Relaxed surfaces of La6Co2Ag (Immm)

Miller indices refer to the conventional cell with roughly a = 9.5 Å, b = 10.3 Å, c = 10.5 Å. A slab's termination, or an adsorbate's site, needn't be the most stable one. Unless it was free, the lattice is the bulk crystal's, which may come from another functional.

A (110) slab with CO2H added as an adsorbate (8 Ag, 1 C, 16 Co, 1 H, 48 La and 2 O atoms), relaxed in r2SCAN with the first 38 atoms held:
76
Lattice="10.4742 0 0 0 14.0203 0 0 0 29.5868" pbc="T T F"
Ag 5.237 10.355 6.804
Ag 0 11.627 7.159
La 5.237 7.321 7.433
La 3.217 12.667 7.949
La 7.257 12.667 7.949
La 1.933 5.451 8.047
La 8.541 5.451 8.047
La 0 1.022 8.053
La 1.831 9.009 8.587
La 8.643 9.009 8.587
La 3.513 2.084 8.764
La 6.961 2.084 8.764
Co 5.237 13.631 9.046
Co 0 6.475 9.076
Co 3.738 7.587 9.665
Co 6.736 7.587 9.665
La 5.237 10.16 9.846
Co 1.493 0.692 9.995
Co 8.982 0.692 9.995
La 5.237 5.309 10.18
La 0 12.114 10.168
La 0 3.587 10.622
Co 5.237 2.005 10.974
Co 0 9.099 11.288
La 1.803 6.669 11.395
La 8.672 6.669 11.395
La 3.494 13.505 11.426
La 6.98 13.505 11.426
La 3.179 3.023 12.117
La 7.295 3.023 12.117
La 2.277 10.044 12.088
La 8.198 10.044 12.088
La 0 0.791 12.462
La 5.237 7.818 12.697
Ag 5.237 11.353 13.378
Ag 0 11.488 13.43
Ag 5.237 4.683 13.657
Ag 0 4.817 13.709
La 0.05 8.301 14.401
La 5.223 1.295 14.616
La 2.151 13.153 14.921
La 7.57 6.065 14.981
La 3.022 6.182 15.068
La 8.507 13.247 15.058
La 1.617 2.675 15.573
La 7.174 9.481 15.614
La 3.509 9.518 15.776
La 8.594 2.629 15.887
Co 5.05 7.066 15.976
Co 10.383 0.153 16.337
Co 3.838 1.111 16.625
La 5.29 12.509 16.574
La 5.014 3.991 16.919
Co 8.958 8.151 16.897
La 10.438 10.923 16.887
La 10.313 5.98 17.258
Co 6.585 1.537 17.412
Co 1.323 8.68 17.649
Co 5.192 9.542 17.815
Co 10.395 2.469 18.04
La 1.616 0.001 18.271
La 6.734 7.075 18.361
La 3.143 7.166 18.625
La 8.74 13.84 18.685
La 6.929 10.529 19.026
La 5.097 1.047 19.108
La 2.872 10.839 19.077
La 1.622 3.422 19.165
O 9.443 11.384 19.168
La 8.039 3.503 19.254
C 0.221 11.971 19.378
La 10.109 8.868 19.627
Ag 4.856 4.477 19.931
Ag 10.142 5.79 20.343
O 0.803 11.213 20.609
H 0.668 11.759 21.39

A (110) slab with CO2H added as an adsorbate (8 Ag, 1 C, 16 Co, 1 H, 48 La and 2 O atoms), relaxed in r2SCAN with the first 38 atoms held:
76
Lattice="10.4742 0 0 0 14.0203 0 0 0 29.5868" pbc="T T F"
Ag 5.237 10.355 6.804
Ag 0 11.627 7.159
La 5.237 7.321 7.433
La 3.217 12.667 7.949
La 7.257 12.667 7.949
La 1.933 5.451 8.047
La 8.541 5.451 8.047
La 0 1.022 8.053
La 1.831 9.009 8.587
La 8.643 9.009 8.587
La 3.513 2.084 8.764
La 6.961 2.084 8.764
Co 5.237 13.631 9.046
Co 0 6.475 9.076
Co 3.738 7.587 9.665
Co 6.736 7.587 9.665
La 5.237 10.16 9.846
Co 1.493 0.692 9.995
Co 8.982 0.692 9.995
La 5.237 5.309 10.18
La 0 12.114 10.168
La 0 3.587 10.622
Co 5.237 2.005 10.974
Co 0 9.099 11.288
La 1.803 6.669 11.395
La 8.672 6.669 11.395
La 3.494 13.505 11.426
La 6.98 13.505 11.426
La 3.179 3.023 12.117
La 7.295 3.023 12.117
La 2.277 10.044 12.088
La 8.198 10.044 12.088
La 0 0.791 12.462
La 5.237 7.818 12.697
Ag 5.237 11.353 13.378
Ag 0 11.488 13.43
Ag 5.237 4.683 13.657
Ag 0 4.817 13.709
La 0.045 8.31 14.407
La 5.218 1.284 14.617
La 7.57 6.085 14.954
La 3.011 6.188 15.049
La 2.111 13.145 14.981
La 8.498 13.219 15.04
La 1.633 2.658 15.58
La 7.177 9.487 15.66
La 8.587 2.659 15.819
La 3.477 9.521 15.786
Co 5.043 7.056 15.968
Co 10.352 0.129 16.439
La 5.23 12.47 16.555
Co 3.771 1.159 16.694
La 5.008 4.006 16.904
Co 8.959 8.133 16.868
La 10.433 10.871 16.97
La 10.309 5.963 17.244
Co 6.533 1.557 17.332
Co 1.354 8.587 17.538
Co 5.207 9.477 17.896
Co 10.356 2.466 17.958
La 6.743 7.022 18.34
La 1.524 13.976 18.345
La 8.495 13.948 18.533
La 3.095 7.142 18.581
La 4.97 1.07 19.053
La 1.619 3.375 19.104
La 6.802 10.451 19.114
La 8.041 3.5 19.219
La 2.928 10.857 19.195
C 0.308 11.474 19.474
La 10.16 8.849 19.716
Ag 4.836 4.48 19.918
O 10.296 12.791 20.088
Ag 10.188 5.739 20.328
O 0.901 10.783 20.492
H 0.005 12.723 21.038

A (110) slab (8 Ag, 16 Co and 48 La atoms), relaxed in r2SCAN with the first 38 atoms held:
72
Lattice="10.4742 0 0 0 14.0203 0 0 0 29.5868" pbc="T T F"
Ag 5.237 10.355 6.804
Ag 0 11.627 7.159
La 5.237 7.321 7.433
La 3.217 12.667 7.949
La 7.257 12.667 7.949
La 1.933 5.451 8.047
La 8.541 5.451 8.047
La 0 1.022 8.053
La 1.831 9.009 8.587
La 8.643 9.009 8.587
La 3.513 2.084 8.764
La 6.961 2.084 8.764
Co 5.237 13.631 9.046
Co 0 6.475 9.076
Co 3.738 7.587 9.665
Co 6.736 7.587 9.665
La 5.237 10.16 9.846
Co 1.493 0.692 9.995
Co 8.982 0.692 9.995
La 5.237 5.309 10.18
La 0 12.114 10.168
La 0 3.587 10.622
Co 5.237 2.005 10.974
Co 0 9.099 11.288
La 1.803 6.669 11.395
La 8.672 6.669 11.395
La 3.494 13.505 11.426
La 6.98 13.505 11.426
La 3.179 3.023 12.117
La 7.295 3.023 12.117
La 2.277 10.044 12.088
La 8.198 10.044 12.088
La 0 0.791 12.462
La 5.237 7.818 12.697
Ag 5.237 11.353 13.378
Ag 0 11.488 13.43
Ag 5.237 4.683 13.657
Ag 0 4.817 13.709
La 0.031 8.345 14.433
La 5.251 1.327 14.562
La 2.211 13.108 14.858
La 2.865 6.081 14.956
La 7.377 6.187 15.112
La 8.568 13.237 15.111
La 1.653 2.598 15.568
La 8.584 2.712 15.749
La 3.566 9.43 15.714
La 7.228 9.595 15.704
Co 5.304 7.087 15.895
Co 0.032 0.171 16.166
La 5.405 12.575 16.523
Co 3.886 1.091 16.781
La 5.068 3.973 16.913
La 0.23 10.939 16.857
Co 1.404 8.229 17.131
La 10.329 5.9 17.22
Co 6.743 1.56 17.299
Co 8.978 8.709 17.499
Co 0.084 2.476 17.931
Co 5.272 9.579 17.964
La 2.19 0.009 18.192
La 3.144 7.039 18.449
La 9.088 0.143 18.474
La 6.768 7.167 18.529
La 7.425 10.768 19.001
La 1.825 3.31 19.113
La 3.55 10.569 19.105
La 5.45 1.067 19.181
La 8.228 3.565 19.204
La 10.375 8.766 19.54
Ag 5.016 4.475 19.919
Ag 0.022 5.738 20.282

A (110) slab with CO2H added as an adsorbate (8 Ag, 1 C, 16 Co, 1 H, 48 La and 2 O atoms), relaxed in r2SCAN with the first 38 atoms held:
76
Lattice="10.4742 0 0 0 14.0203 0 0 0 29.5868" pbc="T T F"
Ag 5.237 10.355 6.804
Ag 0 11.627 7.159
La 5.237 7.321 7.433
La 3.217 12.667 7.949
La 7.257 12.667 7.949
La 1.933 5.451 8.047
La 8.541 5.451 8.047
La 0 1.022 8.053
La 1.831 9.009 8.587
La 8.643 9.009 8.587
La 3.513 2.084 8.764
La 6.961 2.084 8.764
Co 5.237 13.631 9.046
Co 0 6.475 9.076
Co 3.738 7.587 9.665
Co 6.736 7.587 9.665
La 5.237 10.16 9.846
Co 1.493 0.692 9.995
Co 8.982 0.692 9.995
La 5.237 5.309 10.18
La 0 12.114 10.168
La 0 3.587 10.622
Co 5.237 2.005 10.974
Co 0 9.099 11.288
La 1.803 6.669 11.395
La 8.672 6.669 11.395
La 3.494 13.505 11.426
La 6.98 13.505 11.426
La 3.179 3.023 12.117
La 7.295 3.023 12.117
La 2.277 10.044 12.088
La 8.198 10.044 12.088
La 0 0.791 12.462
La 5.237 7.818 12.697
Ag 5.237 11.353 13.378
Ag 0 11.488 13.43
Ag 5.237 4.683 13.657
Ag 0 4.817 13.709
La 0.03 8.344 14.428
La 5.243 1.273 14.596
La 7.659 6.047 14.919
La 8.286 13.121 14.898
La 3.128 6.265 15.132
La 1.902 13.25 15.062
La 8.787 2.6 15.637
La 7.005 9.443 15.613
La 1.817 2.814 15.705
La 3.306 9.647 15.828
Co 5.091 7.154 15.953
Co 10.395 0.222 16.068
La 5.017 12.471 16.643
Co 6.55 1.048 16.775
La 5.35 3.993 16.886
Co 8.989 8.067 16.868
La 10.192 10.938 17.083
Co 3.766 1.655 17.235
La 10.472 6.028 17.261
Co 1.257 8.747 17.629
Co 5.102 9.516 17.789
Co 10.293 2.564 18.016
La 8.242 0.012 18.244
La 6.896 7.008 18.298
La 1.369 0.247 18.36
La 3.28 7.236 18.651
La 5.007 1.1 19.148
La 2.268 3.574 19.15
La 6.785 10.442 19.099
La 8.63 3.473 19.188
La 2.589 10.755 19.294
O 0.656 12.155 19.265
O 9.218 10.92 19.54
La 10.071 8.677 19.783
Ag 5.354 4.496 19.919
C 10.448 11.282 20.153
Ag 0.401 5.728 20.398
H 10.239 11.819 21.091

A (110) slab with CO2H added as an adsorbate (8 Ag, 1 C, 16 Co, 1 H, 48 La and 2 O atoms), relaxed in r2SCAN with the first 38 atoms held:
76
Lattice="10.4742 0 0 0 14.0203 0 0 0 29.5868" pbc="T T F"
Ag 5.237 10.355 6.804
Ag 0 11.627 7.159
La 5.237 7.321 7.433
La 3.217 12.667 7.949
La 7.257 12.667 7.949
La 1.933 5.451 8.047
La 8.541 5.451 8.047
La 0 1.022 8.053
La 1.831 9.009 8.587
La 8.643 9.009 8.587
La 3.513 2.084 8.764
La 6.961 2.084 8.764
Co 5.237 13.631 9.046
Co 0 6.475 9.076
Co 3.738 7.587 9.665
Co 6.736 7.587 9.665
La 5.237 10.16 9.846
Co 1.493 0.692 9.995
Co 8.982 0.692 9.995
La 5.237 5.309 10.18
La 0 12.114 10.168
La 0 3.587 10.622
Co 5.237 2.005 10.974
Co 0 9.099 11.288
La 1.803 6.669 11.395
La 8.672 6.669 11.395
La 3.494 13.505 11.426
La 6.98 13.505 11.426
La 3.179 3.023 12.117
La 7.295 3.023 12.117
La 2.277 10.044 12.088
La 8.198 10.044 12.088
La 0 0.791 12.462
La 5.237 7.818 12.697
Ag 5.237 11.353 13.378
Ag 0 11.488 13.43
Ag 5.237 4.683 13.657
Ag 0 4.817 13.709
La 0.037 8.265 14.385
La 5.23 1.316 14.667
La 7.675 6.006 14.906
La 8.293 13.129 14.945
La 1.9 13.311 15.049
La 3.181 6.313 15.215
La 7.019 9.403 15.538
La 8.754 2.569 15.69
La 1.778 2.82 15.745
La 3.291 9.688 15.83
Co 5.184 7.233 15.988
Co 10.356 0.202 16.167
La 5.1 12.486 16.555
Co 6.635 1.148 16.893
La 5.332 4.052 16.934
La 10.32 10.874 16.855
Co 8.955 8.149 16.953
Co 1.315 8.388 17.146
Co 3.723 1.6 17.216
La 0.07 6.074 17.293
Co 5.186 9.564 17.713
Co 10.362 2.472 18.073
La 7.089 7.013 18.304
La 1.445 0.144 18.428
La 8.639 13.753 18.45
La 3.288 7.483 18.742
La 6.936 10.453 18.896
La 5.191 1.122 19.031
La 8.614 3.358 19.138
La 2.206 3.639 19.179
O 9.402 11.352 19.216
La 2.673 11.124 19.255
C 0.334 11.603 19.33
La 10.373 9.123 19.801
Ag 5.337 4.603 19.925
Ag 10.367 5.858 20.357
O 2.299 9.001 20.525
H 2.585 8.882 21.438

A (110) slab with CO2H added as an adsorbate (8 Ag, 1 C, 16 Co, 1 H, 48 La and 2 O atoms), relaxed in r2SCAN with the first 38 atoms held:
76
Lattice="10.4742 0 0 0 14.0203 0 0 0 29.5868" pbc="T T F"
Ag 5.237 10.355 6.804
Ag 0 11.627 7.159
La 5.237 7.321 7.433
La 3.217 12.667 7.949
La 7.257 12.667 7.949
La 1.933 5.451 8.047
La 8.541 5.451 8.047
La 0 1.022 8.053
La 1.831 9.009 8.587
La 8.643 9.009 8.587
La 3.513 2.084 8.764
La 6.961 2.084 8.764
Co 5.237 13.631 9.046
Co 0 6.475 9.076
Co 3.738 7.587 9.665
Co 6.736 7.587 9.665
La 5.237 10.16 9.846
Co 1.493 0.692 9.995
Co 8.982 0.692 9.995
La 5.237 5.309 10.18
La 0 12.114 10.168
La 0 3.587 10.622
Co 5.237 2.005 10.974
Co 0 9.099 11.288
La 1.803 6.669 11.395
La 8.672 6.669 11.395
La 3.494 13.505 11.426
La 6.98 13.505 11.426
La 3.179 3.023 12.117
La 7.295 3.023 12.117
La 2.277 10.044 12.088
La 8.198 10.044 12.088
La 0 0.791 12.462
La 5.237 7.818 12.697
Ag 5.237 11.353 13.378
Ag 0 11.488 13.43
Ag 5.237 4.683 13.657
Ag 0 4.817 13.709
La 0.038 8.312 14.38
La 5.243 1.296 14.626
La 7.658 6.022 14.932
La 8.29 13.145 14.934
La 1.904 13.262 15.067
La 3.132 6.24 15.176
La 7.025 9.427 15.571
La 8.734 2.577 15.71
La 1.736 2.792 15.731
La 3.342 9.608 15.747
Co 5.088 7.139 16.006
Co 10.297 0.19 16.253
La 5.063 12.492 16.542
Co 6.533 1.077 16.778
La 5.314 3.993 16.914
Co 8.962 8.125 16.917
La 10.24 10.897 16.897
Co 3.708 1.617 17.221
La 10.46 6.056 17.274
Co 1.3 8.758 17.702
Co 5.05 9.5 17.703
Co 10.273 2.495 18.079
La 6.889 7.016 18.314
La 1.321 0.08 18.429
La 8.431 13.833 18.482
La 3.278 7.248 18.737
La 6.776 10.465 18.987
La 2.681 10.898 19.034
La 5.03 1.069 19.068
La 2.203 3.545 19.148
La 8.619 3.455 19.212
O 9.224 11.372 19.158
C 10.437 12.006 19.377
La 10.038 8.858 19.669
Ag 5.308 4.497 19.936
Ag 0.342 5.865 20.353
O 0.608 11.217 20.597
H 0.447 11.725 21.4

A (110) slab with CO2H added as an adsorbate (8 Ag, 1 C, 16 Co, 1 H, 48 La and 2 O atoms), relaxed in r2SCAN with the first 38 atoms held:
76
Lattice="10.4742 0 0 0 14.0203 0 0 0 29.5868" pbc="T T F"
Ag 5.237 10.355 6.804
Ag 0 11.627 7.159
La 5.237 7.321 7.433
La 3.217 12.667 7.949
La 7.257 12.667 7.949
La 1.933 5.451 8.047
La 8.541 5.451 8.047
La 0 1.022 8.053
La 1.831 9.009 8.587
La 8.643 9.009 8.587
La 3.513 2.084 8.764
La 6.961 2.084 8.764
Co 5.237 13.631 9.046
Co 0 6.475 9.076
Co 3.738 7.587 9.665
Co 6.736 7.587 9.665
La 5.237 10.16 9.846
Co 1.493 0.692 9.995
Co 8.982 0.692 9.995
La 5.237 5.309 10.18
La 0 12.114 10.168
La 0 3.587 10.622
Co 5.237 2.005 10.974
Co 0 9.099 11.288
La 1.803 6.669 11.395
La 8.672 6.669 11.395
La 3.494 13.505 11.426
La 6.98 13.505 11.426
La 3.179 3.023 12.117
La 7.295 3.023 12.117
La 2.277 10.044 12.088
La 8.198 10.044 12.088
La 0 0.791 12.462
La 5.237 7.818 12.697
Ag 5.237 11.353 13.378
Ag 0 11.488 13.43
Ag 5.237 4.683 13.657
Ag 0 4.817 13.709
La 0.038 8.325 14.366
La 5.248 1.315 14.549
La 2.222 13.135 14.849
La 2.897 6.129 14.959
La 7.394 6.179 15.123
La 8.578 13.228 15.118
La 1.637 2.611 15.55
Co 5.231 6.967 15.722
La 3.563 9.517 15.724
La 7.281 9.603 15.68
La 8.537 2.703 15.774
Co 10.441 0.221 16.111
Co 3.885 1.066 16.712
La 5.378 12.655 16.818
La 5.027 4.001 16.902
La 0.242 10.9 16.873
La 10.336 5.937 17.186
Co 6.673 1.593 17.319
Co 1.468 8.484 17.42
Co 9.078 8.657 17.433
Co 5.336 8.724 17.478
Co 0.027 2.507 17.908
La 2.179 14.001 18.21
La 9.013 0.151 18.455
La 3.13 6.99 18.504
La 6.895 7.179 18.652
La 7.284 10.725 18.949
La 1.736 3.345 19.101
La 8.18 3.556 19.214
La 3.509 10.486 19.183
La 5.422 1.138 19.314
C 5.335 12.363 19.399
O 4.076 12.926 19.451
La 10.39 8.811 19.604
Ag 4.979 4.509 19.945
Ag 10.363 5.76 20.247
O 5.501 11.545 20.69
H 5.561 12.137 21.452

A (110) slab (8 Ag, 16 Co and 48 La atoms), relaxed in r2SCAN with the first 38 atoms held:
72
Lattice="10.4742 0 0 0 14.0203 0 0 0 29.5868" pbc="T T F"
Ag 5.237 10.355 6.804
Ag 0 11.627 7.159
La 5.237 7.321 7.433
La 3.217 12.667 7.949
La 7.257 12.667 7.949
La 1.933 5.451 8.047
La 8.541 5.451 8.047
La 0 1.022 8.053
La 1.831 9.009 8.587
La 8.643 9.009 8.587
La 3.513 2.084 8.764
La 6.961 2.084 8.764
Co 5.237 13.631 9.046
Co 0 6.475 9.076
Co 3.738 7.587 9.665
Co 6.736 7.587 9.665
La 5.237 10.16 9.846
Co 1.493 0.692 9.995
Co 8.982 0.692 9.995
La 5.237 5.309 10.18
La 0 12.114 10.168
La 0 3.587 10.622
Co 5.237 2.005 10.974
Co 0 9.099 11.288
La 1.803 6.669 11.395
La 8.672 6.669 11.395
La 3.494 13.505 11.426
La 6.98 13.505 11.426
La 3.179 3.023 12.117
La 7.295 3.023 12.117
La 2.277 10.044 12.088
La 8.198 10.044 12.088
La 0 0.791 12.462
La 5.237 7.818 12.697
Ag 5.237 11.353 13.378
Ag 0 11.488 13.43
Ag 5.237 4.683 13.657
Ag 0 4.817 13.709
La 0.032 8.337 14.383
La 5.219 1.33 14.552
La 8.309 13.149 14.89
La 7.579 6.072 14.976
La 3.067 6.185 15.12
La 1.946 13.187 15.094
La 8.737 2.599 15.655
La 1.769 2.724 15.715
La 3.387 9.541 15.711
La 7.056 9.481 15.674
Co 5.076 7.092 15.929
Co 10.331 0.188 16.071
La 5.039 12.552 16.507
Co 6.468 1.1 16.831
La 5.251 3.963 16.919
La 10.289 10.887 16.894
Co 8.905 8.316 17.04
Co 3.623 1.524 17.24
La 10.404 6.028 17.246
Co 1.337 8.712 17.6
Co 5.033 9.559 17.966
Co 10.194 2.5 18.062
La 8.146 0.027 18.257
La 1.178 0.16 18.391
La 6.765 7.067 18.371
La 3.185 7.181 18.688
La 2.863 10.795 18.989
La 6.739 10.549 19.103
La 4.844 1.033 19.159
La 2.1 3.477 19.183
La 8.502 3.508 19.163
La 10.038 8.752 19.587
Ag 5.207 4.467 19.93
Ag 0.25 5.813 20.308

A (110) slab with H added as an adsorbate (8 Ag, 16 Co, 1 H and 48 La atoms), relaxed in r2SCAN with the first 38 atoms held:
73
Lattice="10.4742 0 0 0 14.0203 0 0 0 29.5868" pbc="T T F"
Ag 5.237 10.355 6.804
Ag 0 11.627 7.159
La 5.237 7.321 7.433
La 3.217 12.667 7.949
La 7.257 12.667 7.949
La 1.933 5.451 8.047
La 8.541 5.451 8.047
La 0 1.022 8.053
La 1.831 9.009 8.587
La 8.643 9.009 8.587
La 3.513 2.084 8.764
La 6.961 2.084 8.764
Co 5.237 13.631 9.046
Co 0 6.475 9.076
Co 3.738 7.587 9.665
Co 6.736 7.587 9.665
La 5.237 10.16 9.846
Co 1.493 0.692 9.995
Co 8.982 0.692 9.995
La 5.237 5.309 10.18
La 0 12.114 10.168
La 0 3.587 10.622
Co 5.237 2.005 10.974
Co 0 9.099 11.288
La 1.803 6.669 11.395
La 8.672 6.669 11.395
La 3.494 13.505 11.426
La 6.98 13.505 11.426
La 3.179 3.023 12.117
La 7.295 3.023 12.117
La 2.277 10.044 12.088
La 8.198 10.044 12.088
La 0 0.791 12.462
La 5.237 7.818 12.697
Ag 5.237 11.353 13.378
Ag 0 11.488 13.43
Ag 5.237 4.683 13.657
Ag 0 4.817 13.709
La 0 8.357 14.385
La 5.237 1.367 14.618
La 2.958 6.128 14.996
La 7.516 6.128 14.996
La 2.053 13.155 14.959
La 8.421 13.155 14.959
La 1.732 2.676 15.688
La 8.742 2.676 15.688
La 3.426 9.501 15.692
La 7.048 9.501 15.692
Co 5.237 7.097 15.786
Co 0 0.172 16.172
La 5.237 12.578 16.469
La 5.237 4.063 16.903
La 0 10.868 16.916
Co 3.736 1.47 17.076
Co 6.738 1.47 17.076
La 0 6.035 17.25
Co 1.491 8.591 17.443
Co 8.983 8.591 17.443
Co 5.237 9.673 18
La 1.762 0.041 18.316
La 8.712 0.041 18.316
Co 0 2.433 18.301
La 3.4 7.169 18.502
La 7.074 7.169 18.502
La 5.237 1.138 19.028
La 3.311 10.701 19.049
La 7.163 10.701 19.049
La 2.039 3.506 19.179
La 8.436 3.506 19.179
H 0 1.529 19.591
La 0 8.86 19.678
Ag 5.237 4.587 19.914
Ag 0 5.824 20.288

A (110) slab with H added as an adsorbate (8 Ag, 16 Co, 1 H and 48 La atoms), relaxed in r2SCAN with the first 38 atoms held:
73
Lattice="10.4742 0 0 0 14.0203 0 0 0 29.5868" pbc="T T F"
Ag 5.237 10.355 6.804
Ag 0 11.627 7.159
La 5.237 7.321 7.433
La 3.217 12.667 7.949
La 7.257 12.667 7.949
La 1.933 5.451 8.047
La 8.541 5.451 8.047
La 0 1.022 8.053
La 1.831 9.009 8.587
La 8.643 9.009 8.587
La 3.513 2.084 8.764
La 6.961 2.084 8.764
Co 5.237 13.631 9.046
Co 0 6.475 9.076
Co 3.738 7.587 9.665
Co 6.736 7.587 9.665
La 5.237 10.16 9.846
Co 1.493 0.692 9.995
Co 8.982 0.692 9.995
La 5.237 5.309 10.18
La 0 12.114 10.168
La 0 3.587 10.622
Co 5.237 2.005 10.974
Co 0 9.099 11.288
La 1.803 6.669 11.395
La 8.672 6.669 11.395
La 3.494 13.505 11.426
La 6.98 13.505 11.426
La 3.179 3.023 12.117
La 7.295 3.023 12.117
La 2.277 10.044 12.088
La 8.198 10.044 12.088
La 0 0.791 12.462
La 5.237 7.818 12.697
Ag 5.237 11.353 13.378
Ag 0 11.488 13.43
Ag 5.237 4.683 13.657
Ag 0 4.817 13.709
La 10.449 8.338 14.37
La 5.253 1.341 14.552
La 2.856 6.016 14.904
La 2.211 13.13 14.871
La 8.629 13.25 15.14
La 7.232 6.287 15.254
La 1.652 2.611 15.608
La 3.55 9.435 15.654
La 7.247 9.673 15.7
La 8.59 2.778 15.77
Co 5.288 7.342 16.08
Co 0.053 0.262 16.163
La 5.455 12.628 16.639
Co 3.928 1.103 16.776
La 5.079 3.967 16.962
La 0.318 10.869 16.961
La 10.353 6.054 17.248
Co 6.717 1.591 17.36
Co 1.529 8.533 17.455
Co 9.069 8.789 17.703
Co 5.504 9.547 17.807
Co 0.096 2.572 17.965
La 2.325 14.002 18.213
La 3.346 6.989 18.323
La 9.18 0.198 18.458
La 7.064 7.239 18.785
H 4.459 12.781 18.9
La 7.635 10.836 19.008
La 3.741 10.415 19.079
La 1.804 3.402 19.163
La 8.205 3.571 19.21
La 5.457 1.102 19.275
La 0.237 8.85 19.778
Ag 5.065 4.524 19.969
Ag 10.266 5.803 20.29

A (110) slab (8 Ag, 16 Co and 48 La atoms), relaxed in r2SCAN with the first 38 atoms held:
72
Lattice="10.4742 0 0 0 14.0203 0 0 0 29.5868" pbc="T T F"
Ag 5.237 10.355 6.804
Ag 0 11.627 7.159
La 5.237 7.321 7.433
La 3.217 12.667 7.949
La 7.257 12.667 7.949
La 1.933 5.451 8.047
La 8.541 5.451 8.047
La 0 1.022 8.053
La 1.831 9.009 8.587
La 8.643 9.009 8.587
La 3.513 2.084 8.764
La 6.961 2.084 8.764
Co 5.237 13.631 9.046
Co 0 6.475 9.076
Co 3.738 7.587 9.665
Co 6.736 7.587 9.665
La 5.237 10.16 9.846
Co 1.493 0.692 9.995
Co 8.982 0.692 9.995
La 5.237 5.309 10.18
La 0 12.114 10.168
La 0 3.587 10.622
Co 5.237 2.005 10.974
Co 0 9.099 11.288
La 1.803 6.669 11.395
La 8.672 6.669 11.395
La 3.494 13.505 11.426
La 6.98 13.505 11.426
La 3.179 3.023 12.117
La 7.295 3.023 12.117
La 2.277 10.044 12.088
La 8.198 10.044 12.088
La 0 0.791 12.462
La 5.237 7.818 12.697
Ag 5.237 11.353 13.378
Ag 0 11.488 13.43
Ag 5.237 4.683 13.657
Ag 0 4.817 13.709
La 10.44 8.333 14.375
La 5.263 1.335 14.566
La 2.844 6.009 14.896
La 2.206 13.119 14.879
La 8.625 13.251 15.15
La 7.248 6.285 15.235
La 1.683 2.599 15.623
La 3.524 9.42 15.638
La 7.231 9.668 15.688
La 8.627 2.79 15.759
Co 5.294 7.32 16.062
Co 0.099 0.247 16.182
La 5.454 12.572 16.547
Co 3.943 1.08 16.787
La 5.095 3.983 16.949
La 0.304 10.867 16.961
Co 6.762 1.591 17.294
La 10.367 6.055 17.259
Co 1.527 8.531 17.414
Co 9.08 8.779 17.678
Co 5.481 9.549 17.793
Co 0.138 2.533 18.006
La 2.254 0.015 18.238
La 3.384 7.011 18.317
La 9.181 0.195 18.469
La 7.096 7.247 18.766
La 7.604 10.865 18.992
La 3.739 10.428 19.059
La 5.502 1.072 19.186
La 1.811 3.442 19.175
La 8.205 3.552 19.206
La 0.265 8.837 19.758
Ag 5.075 4.531 19.951
Ag 10.2 5.811 20.303

A (110) slab with CO added as an adsorbate (8 Ag, 1 C, 16 Co, 48 La and 1 O atoms), relaxed in r2SCAN with the first 38 atoms held:
74
Lattice="10.4742 0 0 0 14.0203 0 0 0 29.5868" pbc="T T F"
Ag 5.237 10.355 6.804
Ag 0 11.627 7.159
La 5.237 7.321 7.433
La 3.217 12.667 7.949
La 7.257 12.667 7.949
La 1.933 5.451 8.047
La 8.541 5.451 8.047
La 0 1.022 8.053
La 1.831 9.009 8.587
La 8.643 9.009 8.587
La 3.513 2.084 8.764
La 6.961 2.084 8.764
Co 5.237 13.631 9.046
Co 0 6.475 9.076
Co 3.738 7.587 9.665
Co 6.736 7.587 9.665
La 5.237 10.16 9.846
Co 1.493 0.692 9.995
Co 8.982 0.692 9.995
La 5.237 5.309 10.18
La 0 12.114 10.168
La 0 3.587 10.622
Co 5.237 2.005 10.974
Co 0 9.099 11.288
La 1.803 6.669 11.395
La 8.672 6.669 11.395
La 3.494 13.505 11.426
La 6.98 13.505 11.426
La 3.179 3.023 12.117
La 7.295 3.023 12.117
La 2.277 10.044 12.088
La 8.198 10.044 12.088
La 0 0.791 12.462
La 5.237 7.818 12.697
Ag 5.237 11.353 13.378
Ag 0 11.488 13.43
Ag 5.237 4.683 13.657
Ag 0 4.817 13.709
La 10.443 8.273 14.396
La 5.238 1.286 14.659
La 2.806 6.019 14.922
La 2.245 13.124 14.897
La 8.628 13.308 15.103
La 7.322 6.279 15.183
La 3.491 9.413 15.545
La 1.685 2.581 15.672
La 8.668 2.805 15.774
La 7.206 9.651 15.816
Co 5.298 7.181 15.982
Co 0.119 0.224 16.2
La 5.449 12.474 16.638
Co 3.896 1.037 16.744
La 0.241 10.912 16.837
La 5.088 4.034 16.916
Co 1.514 8.175 16.943
Co 9.131 8.337 17.119
Co 6.72 1.615 17.291
La 10.379 6.073 17.275
Co 5.322 9.525 17.73
Co 0.098 2.464 18.077
La 3.387 7.053 18.321
La 1.926 13.821 18.38
La 9.05 0.112 18.504
La 7.127 7.371 18.664
La 3.581 10.477 18.925
La 5.321 1.096 19.089
La 1.739 3.448 19.187
La 8.156 3.6 19.167
La 7.89 10.995 19.191
O 1.123 11.424 19.194
C 10.185 11.563 19.312
La 0.257 9.106 19.703
Ag 5.041 4.552 19.919
Ag 10.1 5.939 20.343
